Relaxed point defects in ZnGeTeO6 (P42nm)

Each is one defect in a periodic cell, named by the atoms that it adds and removes. Nearby atoms may have rearranged, and its site needn't be the most stable one. Unless it was free, the lattice is the bulk crystal's, which may come from another functional.

One O vacancy (Ge10O59Te10Zn10, charge +2), loosely relaxed in r2SCAN:
89
Lattice="4.5714 0 -8.9619 9.1428 4.5714 0 4.5714 -9.1428 0" pbc="T T T"
Zn 4.587 0.01 -8.948
Te 11.586 -6.704 -7.656
Te 6.858 -2.291 -7.468
Te 11.428 -2.29 -7.486
Te 16.045 -2.251 -7.476
Te 11.354 2.217 -7.506
O 10.046 -5.623 -7.369
O 14.571 -5.531 -7.404
O 8.236 -3.666 -7.402
O 12.796 -3.685 -7.39
O 10.036 -0.922 -7.399
O 14.634 -0.931 -7.394
O 8.057 0.876 -7.359
O 12.752 0.892 -7.4
O 8.371 -8.167 -7.315
O 5.527 -0.81 -7.317
O 12.333 -5.959 -6.08
O 7.792 -5.885 -6.072
O 5.892 -3.198 -6.092
O 10.512 -3.247 -6.096
O 15.139 -3.244 -6.105
O 7.802 -1.395 -6.065
O 12.351 -1.372 -6.084
O 10.408 1.33 -6.098
O 12.232 3.128 -6.066
Ge 9.146 -4.551 -5.996
Ge 13.762 -4.534 -6.004
Ge 4.367 -0.209 -5.978
Ge 9.123 -0.049 -5.983
Ge 13.697 -0.011 -6.014
O 8.33 -8.282 -4.557
O 5.426 -0.837 -4.555
Zn 6.862 -6.827 -4.518
O 10.009 -5.454 -4.544
O 5.41 -5.411 -4.529
O 8.334 -3.717 -4.511
O 12.877 -3.729 -4.524
Zn 6.853 -2.317 -4.486
Zn 11.433 -2.282 -4.493
O 9.977 -0.844 -4.495
O 8.241 0.824 -4.525
O 12.847 0.845 -4.528
Zn 11.349 2.203 -4.463
O 9.977 3.71 -4.519
Zn 11.538 -6.764 -4.433
O 5.961 -7.772 -2.967
O 7.8 -5.931 -2.966
Te 4.563 -4.561 -3.01
Te 9.176 -4.572 -3.004
Te 13.733 -4.558 -2.989
Te 4.586 0.003 -3.003
Te 9.114 -0.014 -2.977
O 5.955 1.379 -2.957
O 12.379 -5.93 -2.876
O 5.933 -3.201 -2.924
O 10.554 -3.222 -2.921
O 3.2 -1.359 -2.943
O 7.754 -1.37 -2.921
O 12.35 -1.363 -2.924
O 10.464 1.373 -2.889
Ge 6.87 -6.839 -1.626
O 5.514 -5.494 -1.621
O 10.096 -5.501 -1.606
O 3.627 -3.63 -1.607
O 8.241 -3.627 -1.62
O 12.829 -3.619 -1.584
O 5.501 -0.936 -1.606
O 10.067 -0.948 -1.591
O 3.649 0.945 -1.621
O 8.185 0.918 -1.578
O 10.097 3.675 -1.58
Ge 2.282 -2.271 -1.532
Ge 6.861 -2.301 -1.537
Ge 11.457 -2.273 -1.54
Ge 6.851 2.278 -1.527
O 7.796 -5.921 -0.17
O 6.068 -7.645 -0.074
O 5.942 1.418 -0.063
O 3.169 -5.995 -0.036
Zn 4.563 -4.551 -0.025
Zn 9.224 -4.47 -0.026
O 6.022 -3.165 -0.033
O 10.672 -3.141 -0.021
O 7.701 -1.455 -0.038
O 3.118 -1.432 -0.023
Zn 4.549 -0.046 -0.021
Zn 9.15 -0.012 -0.001
O 10.554 1.472 -0.019
O 7.675 3.113 0.001

One O vacancy (Ge10O59Te10Zn10, charge +1, atomic moments summing to 0.8 μB), loosely relaxed in r2SCAN:
89
Lattice="4.5714 0 -8.9619 9.1428 4.5714 0 4.5714 -9.1428 0" pbc="T T T"
Te 11.437 -6.85 -7.534
Te 6.857 -2.278 -7.471
Te 11.439 -2.293 -7.485
Te 16.02 -2.264 -7.472
Te 11.366 2.222 -7.51
O 10.019 -5.481 -7.4
O 14.622 -5.515 -7.41
O 8.21 -3.647 -7.406
O 12.822 -3.647 -7.397
O 10.064 -0.935 -7.408
O 14.624 -0.928 -7.397
O 8.222 0.863 -7.396
O 12.767 0.899 -7.408
O 8.363 -8.163 -7.319
O 5.539 -0.793 -7.319
O 7.766 -5.887 -6.073
O 12.377 -5.91 -6.077
O 15.125 -3.254 -6.095
O 5.883 -3.188 -6.093
O 10.508 -3.223 -6.084
O 7.803 -1.393 -6.063
O 12.355 -1.359 -6.079
O 10.462 1.324 -6.086
O 12.265 3.127 -6.071
Ge 9.142 -4.551 -6.018
Ge 13.734 -4.567 -6.01
Ge 4.379 -0.189 -5.981
Ge 9.138 -0.04 -6.011
Ge 13.696 -0.007 -6.013
O 8.335 -8.273 -4.556
O 5.433 -0.826 -4.556
Zn 6.858 -6.83 -4.506
Zn 11.561 -6.734 -4.462
O 9.993 -5.459 -4.545
O 5.411 -5.408 -4.525
O 8.323 -3.729 -4.516
O 12.889 -3.713 -4.516
Zn 6.853 -2.317 -4.489
Zn 11.436 -2.284 -4.492
O 9.982 -0.844 -4.508
O 8.253 0.829 -4.536
O 12.852 0.849 -4.52
Zn 11.362 2.22 -4.464
O 9.994 3.722 -4.51
O 5.969 -7.766 -2.952
Te 4.563 -4.564 -3.003
Te 9.164 -4.584 -3.004
Te 13.743 -4.545 -2.993
Te 4.595 0.015 -3.003
Te 9.121 -0.013 -2.994
O 5.97 1.384 -2.972
O 7.787 -5.935 -2.935
O 12.376 -5.917 -2.885
O 5.932 -3.196 -2.924
O 10.533 -3.223 -2.924
O 3.21 -1.352 -2.941
O 7.765 -1.378 -2.926
O 12.342 -1.362 -2.917
O 10.48 1.364 -2.897
Ge 6.865 -6.845 -1.562
O 5.505 -5.487 -1.615
O 10.083 -5.515 -1.601
O 3.627 -3.626 -1.603
O 8.229 -3.647 -1.61
O 12.804 -3.628 -1.596
O 5.515 -0.927 -1.612
O 10.064 -0.948 -1.599
O 8.197 0.921 -1.595
O 3.67 0.951 -1.621
O 10.086 3.655 -1.597
Ge 2.283 -2.268 -1.533
Ge 6.866 -2.3 -1.535
Ge 11.439 -2.287 -1.533
Ge 6.862 2.284 -1.539
O 6.013 -7.709 -0.131
O 5.98 1.413 -0.076
Zn 4.573 -9.139 -0.002
O 3.14 -6.004 -0.035
O 7.709 -6.003 -0.046
Zn 9.153 -4.556 -0.014
Zn 4.562 -4.55 -0.022
O 10.639 -3.161 -0.019
O 6.021 -3.147 -0.041
O 7.71 -1.451 -0.044
O 3.116 -1.428 -0.032
Zn 4.565 -0.037 -0.024
Zn 9.151 -0.007 -0.01
O 10.546 1.482 -0.021
O 7.695 3.114 -0.009

One Zn vacancy (Ge10O60Te10Zn9, charge -2), loosely relaxed in r2SCAN:
89
Lattice="4.5714 0 -8.9619 9.1428 4.5714 0 4.5714 -9.1428 0" pbc="T T T"
Zn 13.731 -4.573 -8.954
Te 11.41 -6.87 -7.505
Te 6.836 -2.251 -7.493
Te 11.435 -2.291 -7.479
Te 16.022 -2.321 -7.479
Te 11.457 2.305 -7.513
O 8.208 -8.211 -7.413
O 10.054 -5.472 -7.402
O 14.632 -5.487 -7.375
O 12.788 -3.659 -7.381
O 8.222 -3.634 -7.397
O 5.514 -0.927 -7.42
O 10.078 -0.918 -7.411
O 14.635 -0.94 -7.393
O 8.237 0.916 -7.403
O 12.807 0.901 -7.406
O 7.771 -5.907 -6.072
O 12.349 -5.935 -6.09
O 5.942 -3.234 -6.084
O 10.492 -3.212 -6.08
O 15.044 -3.211 -6.065
O 7.821 -1.359 -6.085
O 12.361 -1.358 -6.077
Ge 4.579 0.003 -6.122
O 5.93 1.361 -6.09
O 10.518 1.356 -6.103
O 12.373 3.211 -6.092
Ge 9.126 -4.568 -6.02
Ge 13.712 -4.585 -5.966
Ge 9.159 0.008 -6.025
Ge 13.728 -0.003 -6.021
O 5.432 -0.833 -4.552
O 8.307 -8.294 -4.549
Zn 6.851 -6.877 -4.485
Zn 11.438 -6.85 -4.498
O 5.417 -5.419 -4.514
O 9.98 -5.416 -4.521
O 8.287 -3.723 -4.517
O 12.865 -3.748 -4.478
Zn 6.853 -2.271 -4.509
Zn 11.45 -2.312 -4.484
O 10.005 -0.851 -4.529
O 8.314 0.845 -4.522
O 12.873 0.853 -4.53
Zn 11.421 2.307 -4.51
O 9.978 3.724 -4.478
Te 4.564 -4.564 -3.003
Te 9.132 -4.575 -2.998
Te 4.584 0.007 -3.04
Te 9.162 -0.007 -3.003
O 5.937 -7.762 -2.905
O 12.343 -5.955 -2.906
O 7.763 -5.937 -2.914
Te 13.713 -4.575 -2.889
O 5.943 -3.199 -2.93
O 10.481 -3.197 -2.924
O 3.237 -1.377 -2.944
O 7.789 -1.375 -2.931
O 12.336 -1.347 -2.924
O 10.533 1.346 -2.936
O 5.954 1.372 -2.924
O 5.498 -5.48 -1.603
O 10.063 -5.501 -1.606
O 3.645 -3.621 -1.613
O 8.201 -3.64 -1.599
O 12.756 -3.622 -1.594
O 5.519 -0.926 -1.626
O 10.081 -0.947 -1.611
O 3.654 0.928 -1.63
O 8.224 0.909 -1.606
O 10.109 3.62 -1.599
Ge 6.841 -6.874 -1.51
Ge 2.271 -2.254 -1.54
Ge 6.858 -2.281 -1.539
Ge 11.453 -2.317 -1.524
Ge 6.877 2.293 -1.511
O 6.022 -7.695 -0.043
O 3.104 -5.99 -0.035
O 7.724 -5.99 -0.038
Zn 4.543 -4.566 -0.011
O 6.009 -3.128 -0.041
O 10.551 -3.115 -0.036
O 3.168 -1.458 -0.049
O 7.714 -1.445 -0.04
Zn 4.561 -0.002 -0.031
Zn 9.178 -0.007 -0.012
O 5.995 1.417 -0.041
O 10.616 1.418 -0.046
O 7.7 3.124 -0.048

One Zn vacancy (Ge10O60Te10Zn9, charge -1, atomic moments summing to 0.9 μB), loosely relaxed in r2SCAN:
89
Lattice="4.5714 0 -8.9619 9.1428 4.5714 0 4.5714 -9.1428 0" pbc="T T T"
Zn 13.727 -4.569 -8.957
Te 11.417 -6.867 -7.504
Te 6.841 -2.257 -7.493
Te 11.433 -2.291 -7.478
Te 16.02 -2.317 -7.48
Te 11.45 2.299 -7.507
O 8.213 -8.212 -7.416
O 10.054 -5.477 -7.401
O 14.629 -5.488 -7.378
O 12.792 -3.658 -7.38
O 8.222 -3.637 -7.398
O 5.504 -0.927 -7.42
O 10.073 -0.92 -7.409
O 14.633 -0.94 -7.396
O 8.239 0.917 -7.405
O 12.806 0.904 -7.407
O 7.773 -5.909 -6.073
O 12.35 -5.936 -6.086
O 5.936 -3.228 -6.087
O 10.494 -3.214 -6.079
O 15.054 -3.217 -6.065
O 7.809 -1.352 -6.086
O 12.359 -1.358 -6.077
Ge 4.573 0.008 -6.11
O 5.934 1.355 -6.091
O 10.516 1.357 -6.099
O 12.371 3.213 -6.093
Ge 9.13 -4.567 -6.016
Ge 13.711 -4.582 -5.966
Ge 9.159 0.006 -6.023
Ge 13.726 -0.007 -6.02
O 5.429 -0.834 -4.553
O 8.306 -8.29 -4.546
Zn 6.853 -6.871 -4.487
Zn 11.436 -6.852 -4.496
O 5.417 -5.42 -4.515
O 9.981 -5.418 -4.52
O 8.289 -3.722 -4.517
O 12.867 -3.743 -4.479
Zn 6.853 -2.272 -4.507
Zn 11.447 -2.309 -4.485
O 10.001 -0.852 -4.529
O 8.313 0.848 -4.523
O 12.875 0.852 -4.53
Zn 11.424 2.302 -4.508
O 9.979 3.719 -4.481
Te 4.567 -4.563 -3.002
Te 9.133 -4.572 -2.998
Te 4.583 0.005 -3.037
Te 9.159 -0.008 -3.006
O 5.942 -7.766 -2.904
O 7.766 -5.939 -2.916
O 12.338 -5.948 -2.903
Te 13.716 -4.577 -2.903
O 5.945 -3.2 -2.932
O 10.491 -3.202 -2.923
O 3.227 -1.371 -2.943
O 7.785 -1.372 -2.931
O 12.34 -1.352 -2.924
O 10.531 1.349 -2.935
O 5.953 1.373 -2.926
O 5.501 -5.485 -1.603
O 10.062 -5.502 -1.603
O 3.647 -3.621 -1.611
O 8.205 -3.639 -1.599
O 12.764 -3.622 -1.594
O 5.516 -0.928 -1.624
O 10.08 -0.945 -1.612
O 3.657 0.929 -1.626
O 8.225 0.915 -1.606
O 10.103 3.62 -1.595
Ge 6.85 -6.868 -1.514
Ge 2.275 -2.26 -1.541
Ge 6.859 -2.282 -1.541
Ge 11.449 -2.311 -1.527
Ge 6.87 2.289 -1.516
O 6.028 -7.697 -0.045
O 3.109 -5.993 -0.037
O 7.724 -5.986 -0.039
Zn 4.548 -4.562 -0.012
O 6.012 -3.131 -0.041
O 10.559 -3.12 -0.038
O 3.16 -1.451 -0.048
O 7.71 -1.443 -0.04
Zn 4.567 -0.006 -0.03
Zn 9.174 -0.012 -0.014
O 5.996 1.416 -0.041
O 10.61 1.421 -0.046
O 7.695 3.125 -0.048

One Te vacancy (Ge10O60Te9Zn10, charge -6), loosely relaxed in r2SCAN:
89
Lattice="4.5714 0 -8.9619 9.1428 4.5714 0 4.5714 -9.1428 0" pbc="T T T"
Zn 9.174 -4.595 -8.956
Zn 13.681 -4.545 -8.953
O 10.473 -7.612 -8.908
O 12.197 -5.898 -8.913
O 10.657 -3.227 -8.93
O 12.396 -1.517 -8.927
Zn 4.557 0.002 -8.931
Te 6.858 -2.252 -7.504
Te 11.429 -2.277 -7.475
Te 16.014 -2.312 -7.464
O 10.105 -0.898 -7.452
Te 11.401 2.253 -7.485
O 8.188 -8.23 -7.428
Te 11.437 -6.85 -7.443
O 14.596 -5.5 -7.394
O 8.249 -3.629 -7.42
O 5.488 -0.945 -7.446
O 14.637 -0.941 -7.418
O 8.246 0.943 -7.446
O 12.811 0.89 -7.408
O 10.043 -5.471 -7.336
O 12.771 -3.674 -7.347
O 7.738 -5.853 -6.103
O 5.986 -3.291 -6.138
O 10.487 -3.187 -6.064
O 14.999 -3.192 -6.109
O 7.855 -1.371 -6.131
O 12.378 -1.36 -6.071
Ge 9.154 0.012 -6.084
O 10.505 1.344 -6.059
O 5.948 1.357 -6.102
O 12.327 3.183 -6.146
O 12.349 -5.934 -6.018
Ge 13.696 -4.591 -5.987
Ge 9.115 -4.537 -6.004
Ge 13.75 -0.017 -6.021
Ge 4.574 -0.014 -5.793
O 8.233 -8.237 -4.662
O 5.447 -0.973 -4.666
O 10.009 -0.847 -4.567
O 8.289 0.826 -4.568
O 5.432 -5.471 -4.534
O 9.969 -5.377 -4.518
O 8.29 -3.666 -4.525
O 12.85 -3.721 -4.518
Zn 11.433 -2.275 -4.488
Zn 6.8 -2.194 -4.476
O 12.894 0.816 -4.536
O 10.001 3.743 -4.524
Zn 6.942 -6.955 -4.446
Zn 6.668 2.11 -4.405
Zn 11.639 2.474 -4.418
Te 4.614 -4.584 -3.003
Te 9.11 -4.559 -2.989
Te 13.718 -4.57 -2.983
Te 9.145 0.004 -3.038
O 10.494 1.335 -2.969
O 5.809 -7.705 -2.923
O 12.368 -5.898 -2.941
O 7.695 -5.813 -2.923
O 6.024 -3.325 -2.937
O 10.498 -3.188 -2.932
O 7.909 -1.431 -2.947
O 12.371 -1.387 -2.933
O 3.169 -1.416 -2.813
O 5.964 1.434 -2.811
O 5.493 -5.542 -1.576
O 10.056 -5.406 -1.569
O 3.662 -3.737 -1.588
O 8.224 -3.589 -1.578
O 12.738 -3.633 -1.578
Ge 2.329 -2.256 -1.57
O 5.653 -1.054 -1.566
O 10.122 -0.933 -1.616
O 8.276 0.912 -1.583
O 3.488 1.059 -1.555
Ge 6.824 2.249 -1.561
O 10.013 3.653 -1.552
Ge 6.86 -6.886 -1.487
Ge 6.85 -2.253 -1.519
Ge 11.427 -2.283 -1.53
Zn 4.568 -0.004 -0.482
O 10.622 1.421 -0.074
O 7.671 3.114 -0.056
O 3.123 -6.005 -0.028
O 10.559 -3.115 -0.033
O 3.162 -1.448 -0.026
Zn 9.176 -0.01 -0.03
O 5.992 1.417 -0.009

One Te vacancy (Ge10O60Te9Zn10, charge -5, atomic moments summing to 0.9 μB), loosely relaxed in r2SCAN:
89
Lattice="4.5714 0 -8.9619 9.1428 4.5714 0 4.5714 -9.1428 0" pbc="T T T"
O 10.468 -7.604 -8.902
O 12.193 -5.884 -8.91
Zn 9.182 -4.595 -8.948
Zn 13.685 -4.551 -8.949
O 10.665 -3.242 -8.91
O 12.397 -1.517 -8.912
Te 6.863 -2.268 -7.5
Te 11.429 -2.279 -7.464
Te 16.011 -2.299 -7.458
O 5.48 -0.932 -7.464
Te 11.391 2.241 -7.496
O 8.202 -8.238 -7.446
Te 11.444 -6.843 -7.446
O 14.603 -5.505 -7.395
O 8.229 -3.65 -7.394
O 10.08 -0.919 -7.432
O 14.656 -0.917 -7.396
O 8.234 0.939 -7.437
O 12.808 0.894 -7.406
O 10.041 -5.477 -7.327
O 12.804 -3.653 -7.337
O 12.334 3.186 -6.163
O 7.769 -5.911 -6.065
O 5.95 -3.231 -6.101
O 10.497 -3.197 -6.053
O 15.06 -3.216 -6.08
O 7.797 -1.353 -6.103
O 12.378 -1.355 -6.064
Ge 9.152 0.016 -6.079
O 10.508 1.344 -6.065
O 5.931 1.355 -6.107
O 12.342 -5.933 -6.018
Ge 13.698 -4.598 -5.989
Ge 9.129 -4.543 -5.989
Ge 4.575 -0.015 -5.995
Ge 13.736 -0.008 -6.01
O 8.273 -8.321 -4.704
O 5.373 -0.908 -4.7
O 9.999 -0.851 -4.565
O 8.286 0.826 -4.566
O 5.432 -5.463 -4.533
O 9.971 -5.385 -4.511
O 8.287 -3.668 -4.523
O 12.859 -3.717 -4.525
Zn 11.435 -2.267 -4.481
O 12.891 0.825 -4.531
O 10.007 3.739 -4.532
Zn 6.968 -6.971 -4.43
Zn 6.773 -2.159 -4.449
Zn 6.675 2.112 -4.413
Zn 11.647 2.481 -4.424
Te 4.611 -4.581 -3.002
Te 9.112 -4.553 -2.988
Te 13.722 -4.567 -2.997
O 6.012 -3.304 -2.951
Te 9.145 0.003 -3.035
O 10.501 1.323 -2.961
O 5.835 -7.715 -2.942
O 12.371 -5.887 -2.941
O 7.713 -5.833 -2.938
O 10.498 -3.185 -2.929
O 7.878 -1.415 -2.95
O 12.371 -1.38 -2.929
O 3.167 -1.425 -2.816
O 5.977 1.44 -2.821
O 5.504 -5.536 -1.581
O 10.055 -5.401 -1.567
O 3.669 -3.736 -1.578
O 8.215 -3.592 -1.578
O 12.75 -3.617 -1.589
Ge 2.324 -2.269 -1.568
O 10.11 -0.945 -1.611
O 8.28 0.912 -1.581
Ge 6.833 2.255 -1.564
O 10.021 3.656 -1.565
Ge 6.857 -6.874 -1.478
Ge 6.854 -2.265 -1.496
Ge 11.427 -2.28 -1.528
O 5.644 -1.081 -1.543
O 3.48 1.067 -1.54
Zn 4.563 -0.006 -0.501
O 10.615 1.418 -0.06
O 7.669 3.113 -0.056
O 3.125 -6.002 -0.014
Zn 13.699 -4.567 -0.02
O 10.565 -3.112 -0.017
O 3.16 -1.456 -0.02
Zn 9.166 -0.015 -0.03
O 5.988 1.41 -0.024

One Ge vacancy (Ge9O60Te10Zn10, charge -4), loosely relaxed in r2SCAN:
89
Lattice="4.5714 0 -8.9619 9.1428 4.5714 0 4.5714 -9.1428 0" pbc="T T T"
Zn 4.57 0.004 -8.781
O 8.132 -8.154 -7.469
Te 6.845 -2.269 -7.512
Te 11.431 -2.286 -7.486
Te 16.009 -2.305 -7.496
O 5.57 -1.006 -7.481
Te 11.444 2.287 -7.457
Te 11.414 -6.86 -7.44
O 14.605 -5.484 -7.414
O 10.062 -5.425 -7.416
O 8.238 -3.632 -7.416
O 12.78 -3.644 -7.404
O 10.078 -0.931 -7.423
O 14.619 -0.946 -7.416
O 8.254 0.915 -7.432
O 12.802 0.856 -7.426
O 7.74 -5.862 -6.082
O 12.395 -5.875 -6.068
O 5.979 -3.286 -6.09
O 10.491 -3.205 -6.08
O 15.001 -3.178 -6.074
O 7.853 -1.394 -6.091
O 12.364 -1.363 -6.08
O 10.466 1.303 -6.084
O 5.971 1.421 -6.111
O 12.316 3.148 -6.121
Ge 9.112 -4.57 -6.024
Ge 13.736 -4.57 -5.997
Ge 9.124 -0.005 -6.037
Ge 13.744 0 -6.031
Zn 6.895 -6.91 -4.493
O 5.435 -5.458 -4.521
O 9.971 -5.391 -4.51
O 8.283 -3.692 -4.514
O 12.867 -3.72 -4.487
Zn 11.432 -2.292 -4.5
Zn 6.812 -2.233 -4.513
O 9.99 -0.856 -4.524
O 8.289 0.839 -4.52
O 12.887 0.812 -4.522
Zn 6.777 2.228 -4.52
Zn 11.508 2.35 -4.531
O 9.992 3.737 -4.483
O 8.244 -8.226 -4.364
O 5.478 -0.901 -4.366
Te 4.576 0 -3.086
Te 4.602 -4.602 -3.011
Te 9.117 -4.551 -2.997
Te 13.704 -4.578 -2.957
Te 9.151 0.009 -3.018
O 10.517 1.371 -2.962
O 5.892 -7.758 -2.879
O 7.742 -5.889 -2.886
O 12.334 -5.938 -2.931
O 5.978 -3.259 -2.908
O 10.504 -3.199 -2.928
O 3.184 -1.387 -2.896
O 7.826 -1.384 -2.906
O 12.361 -1.392 -2.931
O 5.961 1.401 -2.874
O 5.498 -5.525 -1.59
O 10.063 -5.477 -1.602
O 3.66 -3.668 -1.645
O 12.753 -3.657 -1.567
O 8.21 -3.615 -1.592
Ge 2.297 -2.292 -1.552
O 5.516 -0.921 -1.581
O 10.091 -0.915 -1.639
O 3.65 0.931 -1.575
O 8.236 0.935 -1.608
O 10.055 3.626 -1.57
Ge 6.88 -6.894 -1.507
Ge 11.424 -2.286 -1.532
Ge 6.832 -2.25 -1.544
Ge 6.858 2.29 -1.522
O 3.075 -5.947 -0.082
O 10.5 -3.071 -0.084
O 3.21 -1.511 -0.089
O 10.652 1.358 -0.099
O 7.7 3.125 -0.057
O 6.009 -7.691 -0.034
O 7.694 -6.003 -0.014
Zn 4.55 -4.565 -0.022
Zn 9.136 -4.569 -0.004
O 6.016 -3.133 -0.047
O 7.711 -1.44 -0.043
Zn 4.57 -0.005 -0.047
Zn 9.175 -0.011 -0.026
O 6.019 1.438 -0.023

One Ge vacancy (Ge9O60Te10Zn10, charge -3, atomic moments summing to 0.9 μB), loosely relaxed in r2SCAN:
89
Lattice="4.5714 0 -8.9619 9.1428 4.5714 0 4.5714 -9.1428 0" pbc="T T T"
Zn 4.571 0.001 -8.774
O 8.139 -8.152 -7.457
Te 6.845 -2.271 -7.514
Te 11.432 -2.292 -7.485
Te 16.014 -2.306 -7.503
O 5.566 -1.006 -7.464
Te 11.442 2.287 -7.454
Te 11.411 -6.858 -7.444
O 14.606 -5.485 -7.413
O 10.056 -5.432 -7.418
O 8.234 -3.634 -7.416
O 12.789 -3.641 -7.404
O 10.073 -0.94 -7.415
O 14.625 -0.944 -7.415
O 8.243 0.912 -7.425
O 12.801 0.857 -7.427
O 7.743 -5.872 -6.072
O 12.392 -5.876 -6.072
O 5.974 -3.277 -6.08
O 10.492 -3.211 -6.08
O 15.016 -3.181 -6.066
O 7.838 -1.392 -6.078
O 12.363 -1.364 -6.082
O 10.463 1.302 -6.085
O 5.967 1.416 -6.108
O 12.315 3.148 -6.116
Ge 9.113 -4.569 -6.028
Ge 13.738 -4.571 -5.998
Ge 9.124 -0.007 -6.03
Ge 13.74 -0.002 -6.036
Zn 6.901 -6.918 -4.506
O 5.437 -5.457 -4.522
O 9.97 -5.398 -4.517
O 8.283 -3.695 -4.513
O 12.872 -3.72 -4.488
Zn 11.432 -2.294 -4.502
Zn 6.806 -2.229 -4.521
O 9.985 -0.857 -4.521
O 8.283 0.839 -4.518
O 12.886 0.821 -4.529
Zn 6.781 2.232 -4.52
Zn 11.503 2.35 -4.532
O 9.997 3.736 -4.483
O 8.298 -8.265 -4.388
O 5.44 -0.848 -4.387
Te 4.591 -4.596 -3.021
Te 9.128 -4.558 -3.004
Te 13.707 -4.58 -2.961
Te 4.573 0.01 -2.985
Te 9.15 0.014 -3.02
O 10.522 1.375 -2.959
O 5.935 -7.77 -2.901
O 7.758 -5.928 -2.909
O 12.332 -5.94 -2.928
O 5.959 -3.217 -2.934
O 10.507 -3.204 -2.929
O 3.195 -1.37 -2.894
O 7.785 -1.372 -2.923
O 12.357 -1.385 -2.933
O 5.955 1.389 -2.87
O 3.664 -3.654 -1.65
O 5.509 -5.502 -1.606
O 10.06 -5.486 -1.605
O 8.2 -3.636 -1.606
O 12.775 -3.645 -1.574
O 5.517 -0.93 -1.571
O 10.072 -0.928 -1.645
O 3.647 0.941 -1.556
O 8.231 0.933 -1.609
O 10.061 3.631 -1.572
Ge 6.862 -6.874 -1.503
Ge 2.29 -2.293 -1.547
Ge 6.849 -2.272 -1.539
Ge 11.426 -2.286 -1.535
Ge 6.865 2.296 -1.516
O 3.076 -5.945 -0.087
O 6.016 -3.139 -0.05
O 10.504 -3.074 -0.088
O 3.206 -1.503 -0.088
O 10.649 1.356 -0.097
O 7.7 3.127 -0.052
O 6.004 -7.687 -0.039
O 7.694 -5.998 -0.018
Zn 4.547 -4.563 -0.025
Zn 9.143 -4.57 -0.005
O 7.711 -1.445 -0.048
Zn 4.575 -0.006 -0.01
Zn 9.17 -0.013 -0.026
O 6.019 1.435 -0.025

One interstitial O atom (Ge10O61Te10Zn10, charge -2), loosely relaxed in r2SCAN:
91
Lattice="4.5714 0 -8.9619 9.1428 4.5714 0 4.5714 -9.1428 0" pbc="T T T"
Zn 4.816 -0.119 -8.873
Zn 8.863 -0.07 -8.925
O 6.84 -0.343 -8.297
Te 6.895 -2.09 -7.556
Te 11.405 -6.854 -7.488
Te 16.022 -2.292 -7.497
Te 11.438 -2.244 -7.49
Te 11.408 2.302 -7.471
O 8.251 -8.213 -7.41
O 10.034 -5.472 -7.396
O 14.557 -5.514 -7.406
O 8.24 -3.621 -7.352
O 12.82 -3.602 -7.398
O 10.034 -0.908 -7.414
O 14.625 -0.946 -7.435
O 12.808 0.952 -7.407
O 8.434 1.196 -7.299
O 5.083 -1.283 -7.141
O 7.78 -5.931 -6.081
O 12.257 -5.83 -6.066
O 6.066 -3.29 -6.118
O 10.527 -3.196 -6.086
O 15.085 -3.239 -6.098
O 12.367 -1.302 -6.1
Ge 13.784 0.061 -6.059
O 5.947 1.292 -6.098
O 10.58 1.296 -6.05
Ge 13.692 -4.574 -6.01
Ge 9.128 -4.542 -6.028
O 7.808 -1.295 -6.019
Ge 4.5 -0.028 -5.979
Ge 9.158 0.034 -5.999
O 12.126 3.335 -6.011
O 5.449 -5.426 -4.561
O 12.916 0.861 -4.553
O 8.301 -8.279 -4.486
Zn 6.856 -6.877 -4.506
Zn 11.425 -6.849 -4.498
O 9.973 -5.415 -4.525
O 8.314 -3.701 -4.5
O 12.874 -3.708 -4.512
Zn 6.822 -2.302 -4.531
Zn 11.432 -2.277 -4.516
O 5.407 -0.839 -4.482
O 10.003 -0.831 -4.504
O 8.319 0.884 -4.493
Zn 11.415 2.27 -4.476
O 9.946 3.711 -4.503
Te 4.597 -4.602 -3.053
Te 9.149 -4.562 -3
Te 13.704 -4.568 -2.977
O 12.409 -1.457 -2.966
Te 4.588 0.005 -2.97
Te 9.148 0.005 -2.993
O 5.925 -7.75 -2.925
O 7.778 -5.93 -2.931
O 12.323 -5.929 -2.901
O 5.916 -3.166 -2.92
O 10.529 -3.211 -2.92
O 3.246 -1.39 -2.934
O 7.788 -1.364 -2.932
O 5.927 1.401 -2.913
O 10.501 1.378 -2.926
O 3.556 -3.817 -1.725
O 10.055 -5.494 -1.594
O 5.537 -5.44 -1.634
O 12.796 -3.668 -1.563
O 8.216 -3.623 -1.613
O 5.559 -0.865 -1.587
O 10.105 -0.924 -1.612
O 3.611 0.937 -1.602
O 8.212 0.935 -1.602
O 10.115 3.631 -1.642
Ge 6.837 -6.811 -1.537
Ge 2.356 -2.334 -1.55
Ge 6.86 -2.258 -1.538
Ge 11.473 -2.299 -1.541
Ge 6.844 2.292 -1.502
O 3.589 -1.994 -0.219
O 5.84 -7.467 -0.085
O 3.139 -5.99 -0.051
O 10.596 -3.133 -0.053
O 7.722 -1.405 -0.05
O 10.547 1.544 -0.055
O 7.717 -6.007 -0.045
Zn 9.124 -4.549 -0.006
Zn 4.517 -4.449 -0.014
O 6.078 -3.15 -0.047
Zn 9.182 0.053 -0.014
O 6.001 1.427 -0.028
O 7.682 3.17 -0.031
